Relaxed crystal structures

Ca16La7ZnSb8O48 (P1), relaxed in r2SCAN:
{"group": "P1", "cell": {"a": 11.308, "b": 11.832, "c": 8.294, "alpha": 90.49, "beta": 90.14, "gamma": 89.14}, "sites": [["Zn", "1a", 0.9596, -0.0194, 0.0463], ["La", "1a", 0.5025, 0.0039, -0.0074], ["La", "1a", 0.0005, 0.4965, -0.0015], ["La", "1a", 0.4984, 0.4988, 0.0004], ["La", "1a", 0.2477, 0.2435, 0.4877], ["La", "1a", 0.7614, 0.2426, 0.4919], ["La", "1a", 0.2334, 0.7685, 0.5128], ["La", "1a", 0.7528, 0.7496, 0.5071], ["Sb", "1a", 0.0009, -0.0035, 0.4823], ["Sb", "1a", 0.4985, 0.0003, 0.5036], ["Sb", "1a", -0.0006, 0.5, 0.4994], ["Sb", "1a", 0.4993, 0.5011, 0.4998], ["Sb", "1a", 0.2568, 0.2554, -0.0106], ["Sb", "1a", 0.7562, 0.2438, 0.0013], ["Sb", "1a", 0.2447, 0.7518, 0.0049], ["Sb", "1a", 0.7469, 0.7474, 0.0076], ["Ca", "1a", 0.2414, 0.0237, 0.7793], ["Ca", "1a", 0.7742, 0.0251, 0.7548], ["Ca", "1a", 0.2544, 0.5265, 0.7224], ["Ca", "1a", 0.756, 0.52, 0.7383], ["Ca", "1a", 0.2457, 0.4831, 0.2719], ["Ca", "1a", 0.7418, 0.4728, 0.2667], ["Ca", "1a", 0.2301, 0.9735, 0.2179], ["Ca", "1a", 0.7318, 0.9691, 0.2567], ["Ca", "1a", 0.4998, 0.2759, 0.7445], ["Ca", "1a", 0.9992, 0.2585, 0.779], ["Ca", "1a", 0.488, 0.7745, 0.7559], ["Ca", "1a", 0.9906, 0.7887, 0.785], ["Ca", "1a", 0.0149, 0.2078, 0.2105], ["Ca", "1a", 0.5118, 0.2252, 0.2426], ["Ca", "1a", 0.0021, 0.7286, 0.2191], ["Ca", "1a", 0.499, 0.7275, 0.2442], ["O", "1a", 0.432, 0.0314, 0.28], ["O", "1a", 0.923, 0.0323, 0.2684], ["O", "1a", 0.4424, 0.5353, 0.2765], ["O", "1a", 0.9374, 0.5429, 0.2807], ["O", "1a", 0.0603, 0.4533, 0.7168], ["O", "1a", 0.559, 0.467, 0.7228], ["O", "1a", 0.0839, 0.9437, 0.6767], ["O", "1a", 0.5724, 0.9663, 0.722], ["O", "1a", 0.3138, 0.2914, 0.2123], ["O", "1a", 0.8216, 0.2845, 0.2177], ["O", "1a", 0.2999, 0.7833, 0.2302], ["O", "1a", 0.8056, 0.7819, 0.2301], ["O", "1a", 0.1984, 0.2179, 0.7632], ["O", "1a", 0.6961, 0.2113, 0.7776], ["O", "1a", 0.1857, 0.7135, 0.7863], ["O", "1a", 0.6883, 0.7159, 0.7848], ["O", "1a", 0.1036, 0.3309, 0.033], ["O", "1a", 0.6158, 0.3393, 0.0549], ["O", "1a", 0.0939, 0.8532, 0.0331], ["O", "1a", 0.6054, 0.8392, 0.0597], ["O", "1a", 0.4063, 0.1735, 0.9447], ["O", "1a", 0.8995, 0.1404, 0.9583], ["O", "1a", 0.3933, 0.6679, 0.9573], ["O", "1a", 0.8949, 0.6637, 0.9604], ["O", "1a", 0.1324, 0.092, 0.405], ["O", "1a", 0.6389, 0.0893, 0.4413], ["O", "1a", 0.1455, 0.5883, 0.4657], ["O", "1a", 0.6432, 0.5881, 0.4568], ["O", "1a", 0.3558, 0.411, 0.5384], ["O", "1a", 0.8511, 0.4168, 0.5362], ["O", "1a", 0.3625, 0.9127, 0.5806], ["O", "1a", 0.8601, 0.9122, 0.5534], ["O", "1a", 0.1774, 0.1121, 0.0468], ["O", "1a", 0.666, 0.1121, 0.0842], ["O", "1a", 0.1594, 0.6175, 0.0877], ["O", "1a", 0.6669, 0.6087, 0.0827], ["O", "1a", 0.3293, 0.3957, 0.9093], ["O", "1a", 0.8428, 0.3761, 0.9101], ["O", "1a", 0.3311, 0.8915, 0.9415], ["O", "1a", 0.8362, 0.8895, 0.936], ["O", "1a", 0.0845, 0.3666, 0.3995], ["O", "1a", 0.5878, 0.3602, 0.4249], ["O", "1a", 0.0793, 0.8648, 0.3763], ["O", "1a", 0.5809, 0.8603, 0.422], ["O", "1a", 0.4195, 0.1421, 0.5767], ["O", "1a", 0.9253, 0.1324, 0.586], ["O", "1a", 0.4097, 0.6398, 0.5775], ["O", "1a", 0.9178, 0.6357, 0.5993]]}

Ca16La7BeSb8O48 (P1), relaxed in r2SCANh:
{"group": "P1", "cell": {"a": 8.19, "b": 8.196, "c": 17.27, "alpha": 103.65, "beta": 78.15, "gamma": 88.08}, "sites": [["Be", "1a", 0.8957, 0.1264, 0.029], ["La", "1a", 0.5, 0.4917, 0.9947], ["La", "1a", 0.2532, 0.7474, 0.4976], ["La", "1a", 0.7522, 0.2528, 0.4989], ["La", "1a", 0.3594, 0.1257, 0.2522], ["La", "1a", 0.8736, 0.6252, 0.2441], ["La", "1a", 0.639, 0.8447, 0.7492], ["La", "1a", 0.143, 0.3952, 0.7611], ["Sb", "1a", 0.8663, 0.1254, 0.2425], ["Sb", "1a", 0.3644, 0.6275, 0.2472], ["Sb", "1a", 0.1365, 0.8823, 0.7448], ["Sb", "1a", 0.6479, 0.4002, 0.7526], ["Sb", "1a", 0.512, 0.9948, 0.0034], ["Sb", "1a", 0.9914, 0.4861, 0.002], ["Sb", "1a", 0.7531, 0.75, 0.4998], ["Sb", "1a", 0.2533, 0.2497, 0.5001], ["Ca", "1a", 0.0873, 0.953, 0.3742], ["Ca", "1a", 0.5962, 0.4595, 0.3687], ["Ca", "1a", 0.3052, 0.7345, 0.899], ["Ca", "1a", 0.8608, 0.1863, 0.8699], ["Ca", "1a", 0.6222, 0.3066, 0.1371], ["Ca", "1a", 0.1353, 0.8051, 0.1141], ["Ca", "1a", 0.9095, 0.0497, 0.6311], ["Ca", "1a", 0.4099, 0.5545, 0.6315], ["Ca", "1a", 0.5757, 0.9704, 0.3765], ["Ca", "1a", 0.0748, 0.4711, 0.3753], ["Ca", "1a", 0.8594, 0.7499, 0.9017], ["Ca", "1a", 0.2951, 0.1665, 0.8978], ["Ca", "1a", 0.1621, 0.2524, 0.1127], ["Ca", "1a", 0.675, 0.7811, 0.1123], ["Ca", "1a", 0.4201, 0.0295, 0.6213], ["Ca", "1a", 0.9432, 0.5227, 0.622], ["O", "1a", 0.8837, 0.1583, 0.1233], ["O", "1a", 0.3971, 0.6632, 0.1343], ["O", "1a", 0.1574, 0.9227, 0.6344], ["O", "1a", 0.6697, 0.4288, 0.6396], ["O", "1a", 0.8456, 0.0887, 0.3551], ["O", "1a", 0.3414, 0.5818, 0.3587], ["O", "1a", 0.1129, 0.8505, 0.8549], ["O", "1a", 0.6003, 0.3086, 0.8513], ["O", "1a", 0.5262, 0.0328, 0.1173], ["O", "1a", 0.0478, 0.5167, 0.1094], ["O", "1a", 0.8011, 0.7705, 0.6099], ["O", "1a", 0.2961, 0.2867, 0.6137], ["O", "1a", 0.7115, 0.7297, 0.3876], ["O", "1a", 0.2014, 0.219, 0.3887], ["O", "1a", 0.4996, 0.9551, 0.8873], ["O", "1a", 0.9457, 0.4589, 0.8919], ["O", "1a", 0.4316, 0.2341, 0.0218], ["O", "1a", 0.9533, 0.73, 0.0209], ["O", "1a", 0.6876, 0.9972, 0.533], ["O", "1a", 0.185, 0.4905, 0.5227], ["O", "1a", 0.8171, 0.5043, 0.4665], ["O", "1a", 0.3252, 0.0085, 0.4753], ["O", "1a", 0.5936, 0.7564, 0.9827], ["O", "1a", 0.0286, 0.2295, 0.9837], ["O", "1a", 0.1092, 0.0651, 0.2079], ["O", "1a", 0.6059, 0.5634, 0.2283], ["O", "1a", 0.3827, 0.8401, 0.7144], ["O", "1a", 0.8872, 0.3121, 0.722], ["O", "1a", 0.6277, 0.2007, 0.2682], ["O", "1a", 0.1236, 0.6971, 0.2774], ["O", "1a", 0.8937, 0.9501, 0.7672], ["O", "1a", 0.416, 0.5047, 0.774], ["O", "1a", 0.2775, 0.9409, 0.0235], ["O", "1a", 0.7485, 0.4667, 0.0461], ["O", "1a", 0.5146, 0.7103, 0.5361], ["O", "1a", 0.0133, 0.2107, 0.5378], ["O", "1a", 0.9919, 0.7852, 0.4599], ["O", "1a", 0.4928, 0.2827, 0.4563], ["O", "1a", 0.7593, 0.0541, 0.9796], ["O", "1a", 0.2367, 0.4848, 0.9504], ["O", "1a", 0.3281, 0.3835, 0.2072], ["O", "1a", 0.833, 0.8851, 0.2047], ["O", "1a", 0.5978, 0.1527, 0.712], ["O", "1a", 0.1205, 0.6373, 0.703], ["O", "1a", 0.397, 0.8701, 0.2913], ["O", "1a", 0.9088, 0.3643, 0.2797], ["O", "1a", 0.7264, 0.6186, 0.7946], ["O", "1a", 0.167, 0.1293, 0.7892]]}

Ca16La7BeSb8O48 (P1), relaxed in r2SCAN:
{"group": "P1", "cell": {"a": 8.198, "b": 8.216, "c": 16.441, "alpha": 90.67, "beta": 90.82, "gamma": 86.98}, "sites": [["Be", "1a", 0.8921, 0.9502, 0.0464], ["La", "1a", 0.5017, 0.5, -0.0046], ["La", "1a", -0.0104, 0.0001, 0.5025], ["La", "1a", 0.4972, 0.4981, 0.4979], ["La", "1a", 0.4825, 0.0038, 0.2496], ["La", "1a", -0.0007, 0.4971, 0.2464], ["La", "1a", 0.5149, 0.9891, 0.7466], ["La", "1a", 0.0054, 0.5095, 0.7562], ["Sb", "1a", 0.9875, 0.9889, 0.246], ["Sb", "1a", 0.4873, 0.4937, 0.2486], ["Sb", "1a", 0.0049, 0.007, 0.7486], ["Sb", "1a", 0.5087, 0.5038, 0.7542], ["Sb", "1a", 0.514, -0.0043, 0.0051], ["Sb", "1a", 0.9994, 0.5151, 0.0017], ["Sb", "1a", 0.4984, -0.0014, 0.4982], ["Sb", "1a", -0.0015, 0.4966, 0.4998], ["Ca", "1a", 0.2725, 0.7689, 0.3705], ["Ca", "1a", 0.7828, 0.2639, 0.367], ["Ca", "1a", 0.2806, 0.7926, 0.8846], ["Ca", "1a", 0.8259, 0.2434, 0.892], ["Ca", "1a", 0.7144, 0.2252, 0.1281], ["Ca", "1a", 0.206, 0.75, 0.1072], ["Ca", "1a", 0.7135, 0.2409, 0.6313], ["Ca", "1a", 0.217, 0.7343, 0.628], ["Ca", "1a", 0.7659, 0.7753, 0.3746], ["Ca", "1a", 0.2573, 0.2835, 0.3752], ["Ca", "1a", 0.7864, 0.8049, 0.8911], ["Ca", "1a", 0.2781, 0.2585, 0.8805], ["Ca", "1a", 0.2, 0.2002, 0.0955], ["Ca", "1a", 0.7153, 0.701, 0.1277], ["Ca", "1a", 0.2357, 0.218, 0.623], ["Ca", "1a", 0.7368, 0.7059, 0.6196], ["O", "1a", 0.9586, 0.0487, 0.1227], ["O", "1a", 0.4545, 0.5948, 0.1383], ["O", "1a", 0.9711, 0.1106, 0.64], ["O", "1a", 0.471, 0.6026, 0.6419], ["O", "1a", 0.0162, 0.9146, 0.3617], ["O", "1a", 0.5265, 0.3911, 0.3592], ["O", "1a", 0.0353, 0.9039, 0.855], ["O", "1a", 0.5433, 0.3919, 0.862], ["O", "1a", 0.5946, 0.963, 0.1179], ["O", "1a", 0.0897, 0.4826, 0.1122], ["O", "1a", 0.6107, 0.9697, 0.6075], ["O", "1a", 0.094, 0.4741, 0.613], ["O", "1a", 0.3905, 0.0284, 0.3883], ["O", "1a", 0.9035, 0.5211, 0.387], ["O", "1a", 0.4497, 0.0256, 0.8881], ["O", "1a", 0.9034, 0.5426, 0.8921], ["O", "1a", 0.4647, 0.2293, 0.0265], ["O", "1a", 0.9318, 0.7609, 0.0334], ["O", "1a", 0.4475, 0.2292, 0.529], ["O", "1a", 0.9383, 0.7284, 0.5227], ["O", "1a", 0.5504, 0.7668, 0.4703], ["O", "1a", 0.0551, 0.2664, 0.4712], ["O", "1a", 0.5704, 0.7656, 0.9802], ["O", "1a", 0.0699, 0.2889, 0.9737], ["O", "1a", 0.2147, 0.9159, 0.2223], ["O", "1a", 0.7195, 0.4449, 0.221], ["O", "1a", 0.2376, 0.9608, 0.7207], ["O", "1a", 0.737, 0.46, 0.7185], ["O", "1a", 0.7602, 0.0718, 0.265], ["O", "1a", 0.2633, 0.5388, 0.2868], ["O", "1a", 0.7773, 0.064, 0.7812], ["O", "1a", 0.2798, 0.5622, 0.7848], ["O", "1a", 0.2881, 0.9536, 0.0289], ["O", "1a", 0.7807, 0.4515, 0.0405], ["O", "1a", 0.2775, 0.9456, 0.54], ["O", "1a", 0.7769, 0.4414, 0.5379], ["O", "1a", 0.7143, 0.0504, 0.4517], ["O", "1a", 0.2189, 0.556, 0.4629], ["O", "1a", 0.7604, 0.0395, 0.9859], ["O", "1a", 0.2187, 0.5919, 0.9734], ["O", "1a", 0.4305, 0.2755, 0.2047], ["O", "1a", 0.9064, 0.7704, 0.2229], ["O", "1a", 0.4535, 0.2816, 0.7113], ["O", "1a", 0.9552, 0.7871, 0.7019], ["O", "1a", 0.5394, 0.718, 0.2893], ["O", "1a", 0.0536, 0.2124, 0.2746], ["O", "1a", 0.5716, 0.7208, 0.7967], ["O", "1a", 0.0617, 0.2277, 0.7933]]}

Ca16La7ZnSb8O48 (P1), relaxed in r2SCANh:
{"group": "P1", "cell": {"a": 11.311, "b": 11.842, "c": 8.218, "alpha": 90.66, "beta": 90.29, "gamma": 89.54}, "sites": [["Zn", "1a", 0.9693, 0.9824, 0.0274], ["La", "1a", 0.5011, 0.0026, 0.9982], ["La", "1a", 0.0026, 0.4978, 0.9929], ["La", "1a", 0.4982, 0.5001, 0.0025], ["La", "1a", 0.263, 0.2356, 0.4933], ["La", "1a", 0.7517, 0.2494, 0.4981], ["La", "1a", 0.2474, 0.7608, 0.5075], ["La", "1a", 0.7453, 0.7548, 0.5096], ["Sb", "1a", 0.9977, -0.0005, 0.4901], ["Sb", "1a", 0.4985, 0.0023, 0.505], ["Sb", "1a", 0.994, 0.5098, 0.5021], ["Sb", "1a", 0.499, 0.5014, 0.4982], ["Sb", "1a", 0.2546, 0.2541, 0.9978], ["Sb", "1a", 0.7573, 0.244, 0.0005], ["Sb", "1a", 0.245, 0.7523, 0.0049], ["Sb", "1a", 0.7489, 0.7477, 0.007], ["Ca", "1a", 0.2308, 0.0213, 0.7885], ["Ca", "1a", 0.7723, 0.0248, 0.7558], ["Ca", "1a", 0.2563, 0.5245, 0.725], ["Ca", "1a", 0.7538, 0.5233, 0.7438], ["Ca", "1a", 0.2459, 0.4807, 0.2686], ["Ca", "1a", 0.7443, 0.4753, 0.266], ["Ca", "1a", 0.2281, 0.9747, 0.2301], ["Ca", "1a", 0.7417, 0.9724, 0.2582], ["Ca", "1a", 0.5028, 0.275, 0.7677], ["Ca", "1a", 1.001, 0.252, 0.7757], ["Ca", "1a", 0.49, 0.7774, 0.7644], ["Ca", "1a", 0.9926, 0.7883, 0.7813], ["Ca", "1a", 0.0104, 0.2016, 0.2158], ["Ca", "1a", 0.5118, 0.2241, 0.2364], ["Ca", "1a", 0.0031, 0.7337, 0.2268], ["Ca", "1a", 0.5015, 0.7285, 0.239], ["O", "1a", 0.426, 0.0379, 0.2859], ["O", "1a", 0.9374, 0.0228, 0.2599], ["O", "1a", 0.4372, 0.5409, 0.2775], ["O", "1a", 0.9443, 0.5396, 0.2757], ["O", "1a", 0.062, 0.4463, 0.7048], ["O", "1a", 0.5608, 0.4631, 0.7196], ["O", "1a", 0.0512, 0.9694, 0.7138], ["O", "1a", 0.5722, 0.9654, 0.723], ["O", "1a", 0.3127, 0.2915, 0.2206], ["O", "1a", 0.8186, 0.2833, 0.2193], ["O", "1a", 0.3019, 0.7857, 0.2297], ["O", "1a", 0.8048, 0.7803, 0.231], ["O", "1a", 0.2004, 0.2183, 0.7697], ["O", "1a", 0.6976, 0.2102, 0.7769], ["O", "1a", 0.1857, 0.7154, 0.7837], ["O", "1a", 0.688, 0.7146, 0.7846], ["O", "1a", 0.1048, 0.3337, 0.0502], ["O", "1a", 0.6141, 0.3372, 0.0426], ["O", "1a", 0.0982, 0.8522, 0.0394], ["O", "1a", 0.6058, 0.8371, 0.053], ["O", "1a", 0.4046, 0.1732, 0.96], ["O", "1a", 0.8991, 0.1417, 0.9576], ["O", "1a", 0.3923, 0.6674, 0.9589], ["O", "1a", 0.8951, 0.663, 0.9594], ["O", "1a", 0.1349, 0.0904, 0.4239], ["O", "1a", 0.6387, 0.0899, 0.4367], ["O", "1a", 0.1447, 0.5865, 0.4652], ["O", "1a", 0.6405, 0.5909, 0.4526], ["O", "1a", 0.3538, 0.4137, 0.5368], ["O", "1a", 0.8471, 0.4261, 0.532], ["O", "1a", 0.3572, 0.9199, 0.5804], ["O", "1a", 0.8492, 0.9212, 0.5386], ["O", "1a", 0.1732, 0.1118, 0.055], ["O", "1a", 0.6675, 0.1113, 0.0801], ["O", "1a", 0.1598, 0.6189, 0.0876], ["O", "1a", 0.6685, 0.6077, 0.0786], ["O", "1a", 0.3282, 0.3953, 0.9184], ["O", "1a", 0.8448, 0.3756, 0.9094], ["O", "1a", 0.332, 0.8898, 0.9385], ["O", "1a", 0.8376, 0.8872, 0.9337], ["O", "1a", 0.0795, 0.3657, 0.4049], ["O", "1a", 0.585, 0.3664, 0.4092], ["O", "1a", 0.0802, 0.861, 0.4136], ["O", "1a", 0.5751, 0.8616, 0.4193], ["O", "1a", 0.4304, 0.147, 0.5868], ["O", "1a", 0.9199, 0.1426, 0.5651], ["O", "1a", 0.4131, 0.6377, 0.5868], ["O", "1a", 0.917, 0.6427, 0.599]]}

Ca16La7Sb8AsO48 (P1), relaxed in r2SCANh:
{"group": "P1", "cell": {"a": 11.107, "b": 11.588, "c": 8.53, "alpha": 89.94, "beta": 90.2, "gamma": 90.08}, "sites": [["As", "1a", 0.2483, 0.7455, 0.0109], ["La", "1a", 0.5339, 0.018, -0.0653], ["La", "1a", -0.0228, 0.4767, 0.0156], ["La", "1a", 0.5276, 0.517, -0.0506], ["La", "1a", 0.2776, 0.2267, 0.4969], ["La", "1a", 0.7163, 0.2638, 0.5594], ["La", "1a", 0.2772, 0.7395, 0.4924], ["La", "1a", 0.7235, 0.7702, 0.5681], ["Sb", "1a", 0.004, -0.0004, 0.4772], ["Sb", "1a", 0.4986, -0.0028, 0.5201], ["Sb", "1a", 0.0068, 0.5048, 0.5085], ["Sb", "1a", 0.5026, 0.4968, 0.5206], ["Sb", "1a", 0.2467, 0.2511, 0.0174], ["Sb", "1a", 0.75, 0.2479, -0.0092], ["Sb", "1a", 0.9877, 0.0177, 0.0343], ["Sb", "1a", 0.7455, 0.7435, -0.0073], ["Ca", "1a", 0.2389, 0.0032, 0.7931], ["Ca", "1a", 0.8069, 0.0207, 0.7291], ["Ca", "1a", 0.2476, 0.5199, 0.762], ["Ca", "1a", 0.7813, 0.5257, 0.7195], ["Ca", "1a", 0.2478, 0.4857, 0.243], ["Ca", "1a", 0.7468, 0.4893, 0.2936], ["Ca", "1a", 0.2471, 0.9686, 0.2229], ["Ca", "1a", 0.7344, 0.9717, 0.2713], ["Ca", "1a", 0.4674, 0.2777, 0.7978], ["Ca", "1a", 1.0077, 0.2707, 0.7254], ["Ca", "1a", 0.4614, 0.775, 0.7976], ["Ca", "1a", 1.0096, 0.7676, 0.7885], ["Ca", "1a", -0.0091, 0.2458, 0.3012], ["Ca", "1a", 0.5117, 0.223, 0.2302], ["Ca", "1a", 0.0144, 0.7326, 0.2319], ["Ca", "1a", 0.5015, 0.7326, 0.2178], ["O", "1a", 0.4017, 0.0624, 0.3498], ["O", "1a", 0.9355, 0.0519, 0.2515], ["O", "1a", 0.4172, 0.5686, 0.3447], ["O", "1a", 0.9631, 0.5356, 0.285], ["O", "1a", 0.0422, 0.4752, 0.7378], ["O", "1a", 0.5951, 0.4258, 0.7037], ["O", "1a", 0.0464, 0.9675, 0.6957], ["O", "1a", 0.6004, 0.9325, 0.6961], ["O", "1a", 0.3068, 0.287, 0.2339], ["O", "1a", 0.8293, 0.3238, 0.1673], ["O", "1a", 0.289, 0.7709, 0.2217], ["O", "1a", 0.8279, 0.8036, 0.1757], ["O", "1a", 0.2043, 0.2205, 0.7933], ["O", "1a", 0.6696, 0.1726, 0.8041], ["O", "1a", 0.222, 0.728, 0.796], ["O", "1a", 0.6503, 0.673, 0.814], ["O", "1a", 0.1024, 0.3288, 0.0814], ["O", "1a", 0.5997, 0.3346, 0.0245], ["O", "1a", 0.1167, 0.8342, 0.0291], ["O", "1a", 0.6074, 0.8464, 0.0365], ["O", "1a", 0.3908, 0.1551, 0.9998], ["O", "1a", 0.8977, 0.1491, 0.9328], ["O", "1a", 0.3869, 0.6606, 0.9968], ["O", "1a", 0.8781, 0.6382, 0.9375], ["O", "1a", 0.1332, 0.1009, 0.4164], ["O", "1a", 0.6309, 0.0992, 0.4497], ["O", "1a", 0.1583, 0.584, 0.4754], ["O", "1a", 0.6486, 0.5918, 0.4852], ["O", "1a", 0.373, 0.3918, 0.5908], ["O", "1a", 0.8571, 0.4104, 0.5162], ["O", "1a", 0.3676, 0.8982, 0.6067], ["O", "1a", 0.8497, 0.9209, 0.4953], ["O", "1a", 0.1501, 0.0938, 0.0524], ["O", "1a", 0.674, 0.1171, 0.1053], ["O", "1a", 0.1588, 0.6146, 0.058], ["O", "1a", 0.6616, 0.617, 0.1165], ["O", "1a", 0.3342, 0.3944, 0.9497], ["O", "1a", 0.829, 0.3579, 0.848], ["O", "1a", 0.3434, 0.8861, 0.9687], ["O", "1a", 0.8166, 0.8441, 0.83], ["O", "1a", 0.0954, 0.357, 0.4704], ["O", "1a", 0.5814, 0.3718, 0.3928], ["O", "1a", 0.0968, 0.8696, 0.3956], ["O", "1a", 0.5687, 0.8658, 0.3987], ["O", "1a", 0.4292, 0.1131, 0.667], ["O", "1a", 0.9105, 0.1462, 0.5493], ["O", "1a", 0.4248, 0.6115, 0.6602], ["O", "1a", 0.9155, 0.6454, 0.5764]]}
